Relaxed structures from a DFT study of these cases:
- MoO2Cl2 adsorbed on a full inhibitor layer of butyltrihydroxysilane (bound by Si(nBu)(OH)3 + NH2* → SiC4H11O3* + NH3; 3.4 per nm²) on amorphous Si3N4 with 4.3 NH2 and 4.3 NH per nm²
- the reaction [C4H10O3Si]H* + MoO2Cl2 → [C4H10O3Si]MoO2Cl* + HCl at a full inhibitor layer of butyltrihydroxysilane (bound by Si(nBu)(OH)3 + NH2* → SiC4H11O3* + NH3; 3.4 per nm²) on amorphous Si3N4 with 4.3 NH2 and 4.3 NH per nm²
- the reaction N-H* + MoO2Cl2 → N-MoO2Cl* + HCl at a full inhibitor layer of butyltrihydroxysilane (bound by Si(nBu)(OH)3 + NH2* → SiC4H11O3* + NH3; 3.4 per nm²) on amorphous Si3N4 with 4.3 NH2 and 4.3 NH per nm²
- MoO2Cl2 adsorbed on a full inhibitor layer of butyltrihydroxysilane (bound by Si(nBu)(OH)3 + NH2* → SiC4H11O3* + NH3; 3.4 per nm²), less one molecule per cell, on amorphous Si3N4 with 4.3 NH2 and 4.3 NH per nm²
- the reaction N-H* + MoO2Cl2 → N-MoO2Cl* + HCl at a full inhibitor layer of butyltrihydroxysilane (bound by Si(nBu)(OH)3 + NH2* → SiC4H11O3* + NH3; 3.4 per nm²), less one molecule per cell, on amorphous Si3N4 with 4.3 NH2 and 4.3 NH per nm²
- the reaction [C4H10O3Si]H* + MoO2Cl2 → [C4H10O3Si]MoO2Cl* + HCl at a full inhibitor layer of butyltrihydroxysilane (bound by Si(nBu)(OH)3 + NH2* → SiC4H11O3* + NH3; 3.4 per nm²), less one molecule per cell, on amorphous Si3N4 with 4.3 NH2 and 4.3 NH per nm²

They can include metastable forms and reference structures, such as a clean host or a free molecule. Learned potentials proposed many of the starting structures, and made any amorphous part.

A slab (C16Cl2H64MoN42O14Si35), relaxed in r2SCAN+rVV10 with the first 39 atoms held:
174
Lattice="10.7284 0 0 0.5929 10.8538 0 0 0 30" pbc="T T F"
H 2.188 4.547 6
H 5.754 2.33 6.18
H 10.494 4.261 6.169
H 3.997 7.335 6.398
H 6.981 8.052 6.418
H 3.483 2.948 6.589
H 6.258 10.457 6.727
H 5.228 4.859 6.786
Si 1.007 4.577 6.898
H 1.956 8.568 7.009
H 10.335 1.802 7.178
N 3.734 6.919 7.282
Si 5.192 1.868 7.478
N 3.711 2.662 7.536
N 8.811 6.255 7.483
H 2.967 10.382 7.474
N 5.474 0.144 7.553
H 8.732 0.884 7.606
H 11.187 8.916 7.608
N 0.959 6.191 7.706
Si 7.428 7.49 7.714
N 8.138 0.096 7.828
Si 4.791 5.75 7.882
Si 2.231 7.385 7.867
N 10.335 8.554 8.019
N 1.193 3.546 8.275
Si 10.277 6.88 8.401
N 3.258 10.443 8.433
Si 10.619 2.415 8.501
N 6.178 6.616 8.522
Si 6.697 0.455 8.707
N 6.376 2.136 8.839
Si 2.889 3.427 8.774
Si 9.291 9.658 8.783
Si 8.696 4.95 8.914
N 7.897 8.588 8.904
N 9.094 3.269 8.985
N 3.942 4.813 9.137
N 2.371 7.853 9.543
Si 2.264 0.79 9.619
N 0.547 1.145 9.553
Si 3.48 9.257 9.621
N 9.814 5.948 9.795
Si 7.494 3.036 9.866
N 7.273 4.747 9.886
N 3.07 2.266 9.999
N 4.974 8.64 9.972
Si 6.623 8.94 10.009
Si 6.414 6.2 10.214
N 7.1 10.54 10.319
N 9.639 10.563 10.294
Si 3.914 5.078 10.83
N 3.411 10.539 10.811
Si 10.515 0.302 10.88
Si 1.981 7.036 11.088
N 6.935 7.637 11.116
N 4.995 6.273 11.213
N 2.289 5.321 11.292
N 7.77 2.527 11.529
Si 10.019 5.744 11.476
Si 8.417 10.341 11.48
Si 3.662 2.456 11.607
Si 4.788 7.938 11.594
N 0.949 9.694 11.572
N 4.642 3.804 11.658
N 0.398 7.049 11.752
N 10.497 4.137 11.963
N 4.756 1.268 12.142
N 3.061 7.968 12.118
N 10.499 1.364 12.265
Si 10.62 8.568 12.321
N 8.97 8.85 12.262
Si 4.405 10.72 12.262
Si 9.418 2.747 12.383
Si 1.45 4.301 12.492
N 8.669 6.07 12.458
Si 7.881 7.556 12.531
Si 6.466 1.73 12.582
N 2.229 2.718 12.605
H 4.973 4.099 12.574
N 5.254 9.285 12.587
Si 2.209 9.384 12.696
N 7.377 0.334 12.863
Si 1.283 1.386 13.231
H 8.383 5.407 13.162
N 2.929 10.832 13.262
H 5.66 9.162 13.503
H 7.968 10.68 13.748
H 3.493 6.833 13.798
N 0.912 8.731 13.83
O 1.524 5.006 13.944
O 7.03 7.679 13.9
O 6.199 2.544 13.964
H 3.204 2.745 14.077
N 9.094 2.798 14.105
H 1.088 7.861 14.333
H 9.751 2.132 14.539
O 3.655 6.337 14.614
H 0.628 9.415 14.589
O 0.899 1.651 14.778
O 3.706 2.688 14.915
O 7.35 4.958 14.904
O 4.909 0.408 14.978
Si 5.163 2.02 15.152
H 6.238 10.641 15.238
O 9.958 5.253 15.336
Si 2.306 5.654 15.275
O 9.185 7.796 15.445
Si 7.586 8.102 15.41
O 7.523 9.747 15.387
Mo 8.701 4.119 15.463
H 9.505 6.882 15.537
H 3.284 0.111 15.714
O 11.277 10.367 15.946
H 3.122 3.732 15.961
H 0.735 7.6 16.062
Si 1.08 0.698 16.157
H 8.015 10.212 16.159
O 3.084 10.775 16.243
H 5.451 7.538 16.299
O 2.692 4.518 16.352
C 1.419 6.832 16.415
H 10.429 10.495 16.459
C 6.465 7.427 16.707
C 5.697 2.502 16.828
H 6.602 6.348 16.825
H 3.01 8.269 16.762
H 5.737 3.596 16.893
H 6.708 2.12 16.995
H 0.797 6.167 17.027
C 2.475 7.495 17.321
Cl 8.298 0.246 17.508
H 10.433 2.123 17.5
H 1.366 2.683 17.517
C 0.74 1.786 17.59
H 3.221 6.754 17.63
Cl 8.571 3.847 17.696
H 4.694 0.862 17.837
C 4.803 1.947 17.949
H 3.794 2.367 17.875
H 6.496 9.214 17.949
C 6.584 8.127 18.069
H 8.738 8.11 18.173
H 1.133 8.887 18.251
C 1.853 8.122 18.563
H 5.74 7.824 18.697
C 7.887 7.815 18.797
H 7.963 6.731 18.94
H 3.519 9.45 18.949
H 0.294 0.199 18.987
C 0.906 1.107 18.953
H 1.944 0.788 19.085
H 1.277 7.36 19.101
C 5.381 2.246 19.329
H 6.377 1.797 19.392
H 5.518 3.329 19.432
C 2.902 8.725 19.487
H 3.564 7.95 19.881
H 10.184 2.32 19.963
H 7.964 9.612 19.991
C 0.495 2.007 20.112
H 1.098 2.924 20.091
C 7.98 8.53 20.137
H 2.446 9.238 20.336
H 4.341 0.647 20.361
H 3.514 2.205 20.429
C 4.496 1.726 20.452
H 8.903 8.277 20.662
H 7.142 8.26 20.785
H 4.937 1.917 21.432
H 10.738 0.419 21.499
C 0.636 1.313 21.46
H 1.669 1.001 21.634
H 0.34 1.965 22.283

A slab (C16ClH63MoN42O14Si35), relaxed in r2SCAN+rVV10 with the first 39 atoms held:
172
Lattice="10.7284 0 0 0.5929 10.8538 0 0 0 30" pbc="T T F"
H 2.188 4.547 6
H 5.754 2.33 6.18
H 10.494 4.261 6.169
H 3.997 7.335 6.398
H 6.981 8.052 6.418
H 3.483 2.948 6.589
H 6.258 10.457 6.727
H 5.228 4.859 6.786
Si 1.007 4.577 6.898
H 1.956 8.568 7.009
H 10.335 1.802 7.178
N 3.734 6.919 7.282
Si 5.192 1.868 7.478
N 3.711 2.662 7.536
N 8.811 6.255 7.483
H 2.967 10.382 7.474
N 5.474 0.144 7.553
H 8.732 0.884 7.606
H 11.187 8.916 7.608
N 0.959 6.191 7.706
Si 7.428 7.49 7.714
N 8.138 0.096 7.828
Si 4.791 5.75 7.882
Si 2.231 7.385 7.867
N 10.335 8.554 8.019
N 1.193 3.546 8.275
Si 10.277 6.88 8.401
N 3.258 10.443 8.433
Si 10.619 2.415 8.501
N 6.178 6.616 8.522
Si 6.697 0.455 8.707
N 6.376 2.136 8.839
Si 2.889 3.427 8.774
Si 9.291 9.658 8.783
Si 8.696 4.95 8.914
N 7.897 8.588 8.904
N 9.094 3.269 8.985
N 3.942 4.813 9.137
N 2.371 7.853 9.543
N 0.56 1.151 9.547
Si 2.276 0.797 9.612
Si 3.478 9.259 9.627
N 9.812 5.946 9.788
Si 7.486 3.04 9.863
N 7.275 4.752 9.893
N 3.077 2.275 10.007
N 4.976 8.636 9.973
Si 6.624 8.94 10.016
Si 6.415 6.206 10.215
N 7.106 10.542 10.32
N 9.65 10.579 10.274
Si 3.915 5.077 10.831
N 3.439 10.56 10.8
Si 10.535 0.282 10.863
Si 1.977 7.045 11.097
N 6.941 7.637 11.131
N 4.998 6.271 11.215
N 2.294 5.319 11.305
N 7.749 2.547 11.542
Si 10.019 5.757 11.468
N 0.989 9.688 11.538
Si 8.441 10.338 11.461
Si 3.662 2.453 11.618
Si 4.774 7.936 11.594
N 4.64 3.805 11.676
N 0.393 7.048 11.738
N 10.488 4.127 11.919
N 3.067 7.971 12.125
N 4.756 1.269 12.177
N 10.492 1.362 12.242
N 9.006 8.857 12.226
Si 4.405 10.707 12.249
Si 9.412 2.746 12.334
Si 10.664 8.58 12.358
Si 1.433 4.289 12.469
N 8.693 6.09 12.488
Si 7.916 7.588 12.529
Si 6.464 1.717 12.604
N 2.225 2.709 12.622
H 4.935 4.124 12.596
N 5.262 9.279 12.579
N 7.403 0.336 12.842
Si 2.173 9.364 12.761
H 8.25 5.349 13.008
Si 1.266 1.364 13.209
N 2.947 10.829 13.276
H 5.67 9.18 13.496
H 3.509 6.739 13.746
H 8.06 10.695 13.728
N 0.892 8.819 13.806
O 1.429 4.968 13.943
O 7.151 7.82 13.954
O 6.199 2.443 14.06
H 3.246 2.556 14.097
N 9.103 2.858 14.072
H 9.939 2.397 14.488
O 3.697 6.141 14.488
H 1.001 8.053 14.457
O 0.794 1.615 14.751
O 7.311 5.049 14.871
O 5.112 0.141 14.971
O 3.652 2.32 14.956
Si 5.16 1.766 15.177
Si 2.344 5.535 15.212
H 10.927 9.851 15.158
H 6.534 10.569 15.278
Mo 8.591 4.106 15.428
O 9.417 7.684 15.359
Si 7.88 8.186 15.393
O 8.064 9.837 15.434
H 3.277 10.618 15.418
H 9.652 6.742 15.477
O 9.93 5.142 15.585
H 8.939 10.165 15.737
H 3.108 3.532 15.869
O 10.739 10.503 15.88
Si 0.739 0.617 16.094
H 0.932 7.533 16.073
O 2.733 4.353 16.243
O 2.691 10.582 16.188
C 1.586 6.734 16.416
H 5.754 7.822 16.492
H 3.275 8.064 16.681
C 6.797 7.684 16.803
C 5.59 2.145 16.917
H 6.899 6.608 16.982
H 6.558 1.686 17.14
H 5.719 3.223 17.051
H 0.949 6.109 17.054
C 2.702 7.346 17.277
H 10.292 2.163 17.523
C 0.518 1.639 17.596
H 1.285 2.424 17.597
Cl 8.304 3.559 17.618
H 3.405 6.565 17.591
H 4.356 0.572 17.781
H 3.613 2.156 17.804
H 9.233 8.63 17.829
C 4.566 1.636 17.941
H 6.891 9.534 17.926
C 7.091 8.468 18.092
H 1.459 8.837 18.18
C 2.154 8.055 18.507
C 8.522 8.302 18.596
H 8.725 7.235 18.753
H 3.838 9.38 18.779
H 10.572 0.008 18.857
C 0.549 0.846 18.907
H 6.396 8.149 18.875
H 1.54 0.402 19.043
H 1.565 7.345 19.1
C 5.063 1.858 19.367
C 3.256 8.661 19.362
H 6.01 1.321 19.501
H 5.297 2.921 19.497
H 3.941 7.888 19.72
H 8.636 10.148 19.727
C 8.784 9.075 19.881
H 9.914 2.092 20.004
C 0.203 1.702 20.121
H 0.86 2.579 20.143
H 9.808 8.928 20.23
H 2.854 9.181 20.235
H 3.84 0.351 20.331
H 3.122 1.961 20.318
C 4.063 1.416 20.424
H 8.107 8.76 20.679
H 10.391 0.055 21.421
C 0.316 0.93 21.428
H 4.44 1.593 21.433
H 1.339 0.578 21.585
H 10.768 1.545 22.286

A slab (C16H64N42O12Si35), relaxed in r2SCAN+rVV10 with the first 39 atoms held:
169
Lattice="10.7284 0 0 0.5929 10.8538 0 0 0 27.5" pbc="T T F"
H 2.188 4.547 6
H 5.754 2.33 6.18
H 10.494 4.261 6.169
H 3.997 7.335 6.398
H 6.981 8.052 6.417
H 3.483 2.948 6.589
H 6.258 10.457 6.727
H 5.228 4.859 6.786
Si 1.007 4.577 6.898
H 1.956 8.568 7.009
H 10.335 1.802 7.178
N 3.734 6.919 7.282
Si 5.192 1.868 7.478
N 3.711 2.662 7.536
N 8.811 6.255 7.483
H 2.967 10.382 7.474
N 5.474 0.144 7.553
H 8.732 0.884 7.605
H 11.187 8.916 7.608
N 0.959 6.191 7.706
Si 7.428 7.49 7.714
N 8.138 0.096 7.828
Si 4.791 5.75 7.882
Si 2.231 7.385 7.867
N 10.335 8.554 8.019
N 1.193 3.546 8.275
Si 10.277 6.88 8.401
N 3.258 10.443 8.433
Si 10.619 2.415 8.501
N 6.178 6.616 8.522
Si 6.697 0.455 8.707
N 6.376 2.136 8.839
Si 2.889 3.427 8.774
Si 9.291 9.658 8.783
Si 8.696 4.95 8.914
N 7.897 8.588 8.904
N 9.094 3.269 8.985
N 3.942 4.813 9.137
N 2.371 7.853 9.543
Si 2.263 0.797 9.616
N 0.544 1.145 9.557
Si 3.478 9.26 9.634
Si 7.492 3.031 9.846
N 9.789 5.969 9.782
N 7.275 4.748 9.894
N 3.076 2.269 10.006
N 4.977 8.634 9.985
Si 6.627 8.935 10.013
Si 6.413 6.201 10.22
N 7.1 10.537 10.334
N 9.646 10.539 10.298
Si 3.934 5.067 10.83
N 3.404 10.556 10.813
Si 10.521 0.284 10.886
Si 2.001 7.054 11.097
N 6.941 7.64 11.149
N 5.002 6.271 11.237
N 2.316 5.329 11.29
Si 10.036 5.748 11.44
N 7.762 2.461 11.466
Si 8.428 10.333 11.49
Si 3.646 2.446 11.638
N 4.653 3.779 11.65
Si 4.787 7.948 11.623
N 0.963 9.691 11.59
N 0.404 7.045 11.705
N 10.514 4.112 11.796
N 3.074 7.993 12.137
N 4.723 1.246 12.21
N 10.463 1.363 12.262
Si 9.408 2.785 12.295
Si 10.645 8.553 12.344
N 8.981 8.844 12.289
Si 4.338 10.708 12.281
Si 1.423 4.255 12.36
Si 6.431 1.744 12.537
N 8.725 6.035 12.497
Si 7.933 7.515 12.539
N 2.201 2.708 12.592
H 4.946 4.072 12.579
N 5.197 9.28 12.681
Si 2.145 9.348 12.804
N 7.3 0.313 12.868
H 6.125 9.464 13.032
Si 1.246 1.4 13.22
H 8.542 5.312 13.193
N 2.887 10.829 13.316
O 6.268 2.706 13.834
O 1.336 4.969 13.845
N 0.857 8.724 13.831
H 8.061 10.764 13.783
N 9.034 3.281 13.896
O 7.116 7.624 13.937
H 4.136 6.145 14.073
H 9.86 3.586 14.398
H 0.993 7.904 14.409
H 8.512 2.645 14.487
O 3.936 5.295 14.48
O 0.813 1.754 14.767
H 10.969 9.83 14.883
Si 2.408 5.12 15.07
H 4.902 8.482 15.212
Si 5.999 2.522 15.451
H 1.811 3.033 15.507
Si 7.265 8.176 15.479
O 7.985 9.65 15.484
O 10.566 10.512 15.513
H 8.95 9.804 15.607
O 4.494 1.962 15.718
H 3.786 2.634 15.8
H 6.036 4.965 15.766
H 2.298 7.46 15.766
H 6.981 0.486 15.918
O 2.424 3.695 15.885
Si 0.298 0.794 16.033
O 7.077 1.447 16.032
C 5.526 8.325 16.101
H 2.486 0.298 16.25
C 1.933 6.515 16.191
H 0.837 6.59 16.214
C 6.399 4.102 16.333
O 8.269 7.197 16.319
H 7.498 4.157 16.356
H 7.965 6.302 16.496
H 5.231 7.348 16.504
O 1.635 0.071 16.639
H 5.413 10.408 16.661
H 9.335 2.355 16.793
C 5.238 9.429 17.124
C 10.189 1.865 17.274
H 4.174 9.407 17.382
H 0.155 2.655 17.587
C 2.456 6.433 17.632
H 3.554 6.444 17.63
H 4.752 4.188 17.728
C 5.845 4.106 17.763
H 2.14 8.534 17.962
H 2.167 5.478 18.085
H 9.028 0.276 18.169
H 6.051 3.143 18.244
H 6.205 6.188 18.163
H 7.118 9.383 18.19
C 6.045 9.342 18.414
C 9.691 1.085 18.497
C 1.943 7.591 18.483
C 6.409 5.22 18.635
H 0.852 7.514 18.561
H 7.502 5.126 18.676
H 5.318 0.584 18.941
H 5.868 8.37 18.888
H 10.538 0.605 19.001
H 8.073 2.4 18.98
C 5.672 10.463 19.375
C 8.938 1.961 19.491
H 4.598 10.451 19.583
H 9.577 2.799 19.792
H 3.649 7.762 19.81
C 2.565 7.629 19.871
C 5.841 5.208 20.047
H 4.752 5.298 20.028
H 6.198 10.378 20.327
H 7.857 0.338 20.428
H 2.378 6.699 20.416
H 2.163 8.451 20.466
H 6.085 4.271 20.555
H 6.235 6.03 20.647
C 8.479 1.187 20.718
H 9.334 0.796 21.275
H 7.896 1.811 21.398

A slab (C16ClH63MoN42O14Si35), relaxed in r2SCAN+rVV10 with the first 39 atoms held:
172
Lattice="10.7284 0 0 0.5929 10.8538 0 0 0 30" pbc="T T F"
H 2.188 4.547 6
H 5.754 2.33 6.18
H 10.494 4.261 6.169
H 3.997 7.335 6.398
H 6.981 8.052 6.417
H 3.483 2.948 6.589
H 6.258 10.457 6.727
H 5.228 4.859 6.786
Si 1.007 4.577 6.898
H 1.956 8.568 7.009
H 10.335 1.802 7.178
N 3.734 6.919 7.282
Si 5.192 1.868 7.478
N 3.711 2.662 7.536
N 8.811 6.255 7.483
H 2.967 10.382 7.474
N 5.474 0.144 7.553
H 8.732 0.884 7.606
H 11.187 8.916 7.608
N 0.959 6.191 7.706
Si 7.428 7.49 7.714
N 8.138 0.096 7.828
Si 4.791 5.75 7.882
Si 2.231 7.385 7.867
N 10.335 8.554 8.019
N 1.193 3.546 8.275
Si 10.277 6.88 8.401
N 3.258 10.443 8.433
Si 10.619 2.415 8.501
N 6.178 6.616 8.522
Si 6.697 0.455 8.707
N 6.376 2.136 8.839
Si 2.889 3.427 8.774
Si 9.291 9.658 8.783
Si 8.696 4.95 8.914
N 7.897 8.588 8.904
N 9.094 3.269 8.985
N 3.942 4.813 9.137
N 2.371 7.853 9.543
Si 2.256 0.796 9.615
N 0.537 1.142 9.557
Si 3.477 9.26 9.634
Si 7.495 3.031 9.845
N 9.784 5.97 9.785
N 7.276 4.749 9.896
N 3.067 2.267 10.004
N 4.978 8.635 9.981
Si 6.627 8.936 10.013
Si 6.415 6.202 10.222
N 7.101 10.537 10.336
N 9.646 10.527 10.303
Si 3.938 5.063 10.829
N 3.391 10.555 10.815
Si 10.518 0.282 10.892
Si 2.004 7.049 11.093
N 5.004 6.271 11.238
N 6.942 7.644 11.159
N 2.318 5.325 11.283
Si 10.03 5.75 11.445
N 7.77 2.464 11.461
Si 8.427 10.325 11.494
Si 3.64 2.445 11.633
N 4.658 3.769 11.635
Si 4.789 7.951 11.619
N 0.958 9.692 11.606
N 0.406 7.041 11.697
N 10.514 4.119 11.807
N 3.079 7.992 12.13
N 4.719 1.246 12.2
N 10.46 1.365 12.265
Si 9.408 2.789 12.302
Si 10.65 8.539 12.35
N 8.985 8.843 12.313
Si 4.334 10.71 12.276
Si 1.426 4.259 12.362
Si 6.425 1.755 12.52
N 8.728 6.046 12.519
N 2.196 2.705 12.594
H 4.929 4.059 12.574
Si 7.927 7.522 12.558
N 5.201 9.285 12.675
Si 2.149 9.339 12.802
N 7.259 0.297 12.859
H 6.146 9.517 12.952
Si 1.237 1.403 13.234
H 8.531 5.308 13.197
N 2.889 10.823 13.326
H 7.584 0.03 13.779
O 6.283 2.736 13.8
O 1.379 4.978 13.848
N 0.876 8.69 13.829
N 9.043 3.282 13.904
H 4.307 6 13.946
O 7.102 7.63 13.963
O 4.039 5.133 14.269
H 9.864 3.614 14.398
H 1.036 7.887 14.427
H 8.538 2.649 14.513
H 10.895 9.798 14.734
O 0.807 1.723 14.794
Si 2.557 5.058 14.987
H 4.812 9.01 15.211
O 10.463 10.537 15.289
Si 6.031 2.498 15.415
H 1.864 2.999 15.489
Si 7.111 8.302 15.453
O 8.004 9.657 15.511
H 8.985 9.815 15.522
O 4.57 1.819 15.641
H 2.927 10.632 15.637
H 3.833 2.452 15.746
H 2.829 7.379 15.727
O 2.539 3.634 15.801
H 7.084 0.509 15.891
O 7.194 1.474 15.928
Si 0.31 0.615 15.961
H 5.773 4.894 15.995
C 2.348 6.485 16.144
C 5.413 8.668 16.06
H 1.291 6.74 16.24
H 7.386 4.273 16.294
O 2.233 10.582 16.308
C 6.319 4.035 16.392
H 4.983 7.709 16.379
O 7.796 7.168 16.458
H 5.62 10.673 16.845
H 9.623 2.136 17.248
Cl 10.207 4.944 17.244
O 10.347 8.164 17.197
C 5.347 9.682 17.214
C 10.404 1.408 17.493
H 4.006 6.042 17.474
C 2.923 6.208 17.544
H 4.307 9.776 17.538
Mo 9.235 6.962 17.595
H 1.255 2.844 17.882
C 5.971 3.788 17.867
H 2.509 5.271 17.931
H 9.882 0.605 18.033
H 4.883 3.716 17.981
H 2.966 8.287 18.095
H 6.372 2.819 18.186
H 7.273 9.422 18.153
C 0.753 2.018 18.397
C 6.212 9.335 18.42
H 6.157 5.846 18.476
C 2.646 7.335 18.532
H 1.534 1.274 18.586
H 7.604 4.876 18.709
H 1.564 7.432 18.668
H 6.054 8.289 18.708
C 6.511 4.861 18.802
O 8.824 7.189 19.212
H 5.473 0.44 19.33
H 10.09 3.193 19.546
C 5.925 10.245 19.605
C 0.206 2.52 19.729
H 4.4 7.043 19.779
C 3.314 7.118 19.881
H 4.891 10.128 19.939
H 1.637 4.119 20.011
H 10.532 1.672 20.293
C 6.145 4.626 20.259
H 5.06 4.595 20.386
H 2.966 6.194 20.35
H 6.58 10.025 20.449
C 1.27 3.239 20.547
H 6.547 3.672 20.609
H 3.101 7.938 20.568
H 2.127 2.588 20.734
H 6.537 5.414 20.903
H 0.886 3.574 21.512

A slab (C12Cl2H55MoN43O11Si34), relaxed in r2SCAN+rVV10 with the first 39 atoms held:
158
Lattice="10.7284 0 0 0.5929 10.8538 0 0 0 27.5" pbc="T T F"
H 2.188 4.547 6
H 5.754 2.33 6.18
H 10.494 4.261 6.169
H 3.997 7.335 6.398
H 6.981 8.052 6.417
H 3.483 2.948 6.589
H 6.258 10.457 6.727
H 5.228 4.859 6.786
Si 1.007 4.577 6.898
H 1.956 8.568 7.009
H 10.335 1.802 7.178
N 3.734 6.919 7.282
Si 5.192 1.868 7.478
N 3.711 2.662 7.536
N 8.811 6.255 7.483
H 2.967 10.382 7.474
N 5.474 0.144 7.553
H 8.732 0.884 7.605
H 11.187 8.916 7.608
N 0.959 6.191 7.706
Si 7.428 7.49 7.714
N 8.138 0.096 7.828
Si 4.791 5.75 7.882
Si 2.231 7.385 7.867
N 10.335 8.554 8.019
N 1.193 3.546 8.275
Si 10.277 6.88 8.401
N 3.258 10.443 8.433
Si 10.619 2.415 8.501
N 6.178 6.616 8.522
Si 6.697 0.455 8.707
N 6.376 2.136 8.839
Si 2.889 3.427 8.774
Si 9.291 9.658 8.783
Si 8.696 4.95 8.914
N 7.897 8.588 8.904
N 9.094 3.269 8.985
N 3.942 4.813 9.137
N 2.371 7.853 9.543
Si 2.271 0.798 9.614
N 0.552 1.147 9.558
Si 3.484 9.264 9.631
Si 7.498 3.03 9.841
N 9.794 5.959 9.794
N 7.271 4.741 9.888
N 3.102 2.262 9.987
N 4.982 8.646 9.994
Si 6.639 8.932 10.033
Si 6.414 6.198 10.214
N 7.103 10.543 10.34
N 9.64 10.548 10.305
Si 3.899 5.095 10.812
N 3.426 10.563 10.809
Si 10.528 0.268 10.881
Si 1.962 7.059 11.098
N 6.977 7.609 11.115
N 4.988 6.283 11.206
N 2.277 5.332 11.282
N 7.776 2.469 11.467
Si 10.009 5.755 11.467
Si 8.422 10.366 11.516
Si 3.637 2.455 11.618
Si 4.758 7.944 11.608
N 0.969 9.671 11.578
N 4.598 3.825 11.682
N 11.106 7.05 11.739
N 10.488 4.129 11.887
N 4.732 1.285 12.212
N 3.055 7.965 12.153
N 10.48 1.338 12.262
Si 9.427 2.743 12.313
N 8.958 8.869 12.306
Si 4.371 10.716 12.272
Si 1.425 4.243 12.389
Si 10.625 8.569 12.375
Si 6.429 1.753 12.536
N 2.183 2.678 12.528
N 8.691 6.054 12.518
H 4.669 4.23 12.613
Si 7.893 7.545 12.55
N 5.263 9.296 12.591
Si 2.144 9.349 12.808
N 7.364 0.391 12.914
Si 1.265 1.383 13.217
H 8.593 5.441 13.318
N 2.917 10.816 13.302
H 5.653 9.171 13.513
H 3.549 6.643 13.634
H 5.761 3.683 13.788
N 0.853 8.769 13.84
H 7.907 10.698 13.778
N 6.308 2.845 13.944
O 1.495 4.847 13.922
O 7.035 7.63 13.92
N 9.048 3.047 13.981
H 7.272 3.202 14.121
O 3.901 5.922 14.189
H 9.75 3.614 14.444
H 8.934 2.2 14.536
H 0.971 8.019 14.511
O 0.931 1.772 14.766
H 2.948 2.772 14.942
Si 2.786 4.994 14.94
H 10.903 9.971 14.884
O 3.553 3.514 15.091
O 4.651 1.011 15.236
O 8.015 9.594 15.345
Si 7.307 8.136 15.476
H 4.995 8.824 15.509
O 10.584 10.667 15.524
H 8.869 9.896 15.698
H 2.6 0.084 15.98
Si 0.465 0.795 16.04
Mo 5.601 2.227 15.975
H 0.601 6.878 16.151
O 8.359 7.11 16.192
C 5.631 8.314 16.246
O 7.084 1.509 16.286
Cl 6.217 4.597 16.278
H 2.149 7.721 16.345
H 7.991 6.253 16.447
H 5.191 7.317 16.365
O 2.377 10.785 16.471
C 2.259 5.564 16.607
C 1.529 6.904 16.738
H 9.963 2.662 16.992
H 1.627 4.772 17.028
H 3.167 5.563 17.226
C 10.541 1.831 17.418
H 6.04 10.082 17.421
C 5.591 9.094 17.566
H 10.193 8.482 17.737
H 1.705 2.831 17.778
H 4.547 9.276 17.847
H 9.811 1.236 17.979
Cl 4.588 2.332 18.032
H 0.975 9.365 18.01
C 1.162 7.218 18.187
C 11.106 8.513 18.338
C 0.899 2.365 18.356
H 7.357 8.238 18.46
H 0.58 6.381 18.586
C 6.302 8.389 18.715
H 10.601 4.187 18.842
H 2.081 7.262 18.782
H 5.876 7.386 18.843
H 1.376 1.527 18.874
C 0.371 3.367 19.374
H 10.818 8.682 19.378
H 2.245 4.416 19.676
H 6.636 10.166 19.907
H 10.322 2.889 19.979
C 6.197 9.171 20.017
C 1.471 3.922 20.268
H 5.153 9.305 20.309
H 1.954 3.122 20.834
H 6.712 8.664 20.834
H 1.081 4.649 20.983
